Relaxed point defects in Nb3Ge2 (P4/mbm)

Each is one defect in a periodic cell, named by the atoms that it adds and removes. Nearby atoms may have rearranged, and its site needn't be the most stable one. Unless it was free, the lattice is the bulk crystal's, which may come from another functional.

One interstitial Ni atom (Ge32Nb48Ni), relaxed in r2SCAN with the lattice free:
81
Lattice="6.8621 -6.8666 -7.1632 -6.8591 -6.8636 7.1631 0.0059 -27.4603 -14.3264" pbc="T T T"
Ge 4.37 -33.38 -17.93
Ge 5.933 -29.98 -17.894
Nb 5.773 -25.239 -16.162
Nb 2.315 -33.153 -16.136
Nb 4.576 -28.626 -16.125
Ge 4.323 -26.538 -14.352
Ge 5.954 -23.128 -14.36
Ge 0.95 -31.825 -14.318
Ge 2.525 -28.405 -14.349
Nb 0.03 -27.443 -14.324
Nb 6.857 -20.603 -14.324
Nb -1.138 -38.869 -12.541
Nb -1.121 -32.082 -12.541
Nb 1.187 -29.771 -12.541
Nb 2.225 -26.447 -12.541
Ni 3.079 -24.086 -12.54
Nb 4.635 -21.726 -12.541
Ge -2.529 -33.43 -10.764
Ge -0.88 -29.993 -10.766
Nb 0.03 -27.442 -10.757
Ge 0.958 -24.895 -10.753
Nb 3.44 -17.176 -10.754
Ge 5.929 -16.238 -10.768
Ge 2.548 -21.524 -10.719
Nb 0.008 -20.605 -10.738
Ge 4.354 -19.685 -10.748
Nb -4.629 -33.222 -8.989
Nb -2.204 -28.545 -9.005
Nb 1.18 -16.038 -8.961
Nb 4.573 -14.895 -8.957
Nb -1.16 -25.158 -8.949
Nb 1.108 -22.832 -8.917
Nb 2.312 -19.423 -8.946
Nb 5.771 -11.509 -8.92
Nb -3.381 -30.886 -7.68
Ge -5.901 -31.759 -7.166
Ge -4.311 -28.387 -7.2
Ge -2.505 -26.548 -7.17
Nb -3.419 -24.04 -7.165
Ge -0.93 -23.101 -7.15
Nb -0.007 -20.585 -7.153
Ge 0.914 -18.084 -7.165
Nb 3.424 -17.162 -7.164
Ge 2.509 -14.665 -7.156
Ge 4.327 -12.836 -7.155
Ge 5.977 -9.4 -7.152
Nb 3.441 -10.297 -7.097
Nb -5.845 -29.586 -5.378
Nb -4.539 -26.314 -5.378
Nb -1.164 -25.17 -5.378
Nb -2.304 -21.739 -5.378
Nb -1.132 -18.336 -5.378
Nb 1.154 -16.038 -5.378
Nb 2.242 -12.6 -5.378
Nb 4.632 -7.984 -5.378
Nb 3.441 -10.297 -3.659
Ge -5.912 -24.959 -3.6
Ge -4.337 -21.538 -3.57
Nb -0.007 -20.584 -3.603
Ge -2.539 -19.672 -3.567
Ge -0.908 -16.262 -3.558
Nb -0.005 -13.737 -3.595
Ge 0.901 -11.195 -3.596
Ge 2.541 -7.761 -3.602
Nb -3.384 -17.156 -3.074
Nb -4.632 -19.492 -1.767
Nb -1.163 -11.428 -1.806
Nb 1.106 -9.102 -1.838
Nb 1.177 -2.308 -1.794
Nb -2.207 -14.815 -1.75
Ge -5.958 -18.059 0.004
Ge -4.318 -14.624 0.01
Ge -2.495 -12.783 0.012
Ge -0.932 -9.384 -0.025
Nb 0.005 -6.875 -0.017
Nb -5.721 -15.98 1.785
Nb -4.563 -12.557 1.785
Nb -2.303 -8.047 1.786
Ge -5.948 -11.218 3.572
Nb -3.438 -10.295 3.572
Ge -4.353 -7.798 3.564
